Relaxed crystal structures

Fe11Ni9Si12 (Amm2), relaxed in r2SCAN:
{"group": "Amm2", "cell": {"a": 9.378, "b": 11.527, "c": 6.663}, "sites": [["Fe", "4d", 0, 0.1173, 0.883], ["Fe", "4c", 0.2518, 0, 0.7647], ["Fe", "8f", 0.2492, 0.1205, 0.1228], ["Fe", "4e", 0.5, 0.1207, 0.8796], ["Fe", "2b", 0.5, 0, 0.2388], ["Ni", "2a", 0, 0, 0.2518], ["Ni", "8f", 0.1248, 0.3326, 0.0053], ["Ni", "8f", 0.3748, 0.334, 0.0012], ["Si", "2a", 0, 0, 0.6033], ["Si", "4d", 0, 0.3024, 0.7041], ["Si", "4c", 0.2482, 0, 0.401], ["Si", "8f", 0.2504, 0.3008, 0.3038], ["Si", "2b", 0.5, 0, 0.6024], ["Si", "4e", 0.5, 0.3007, 0.6999]]}
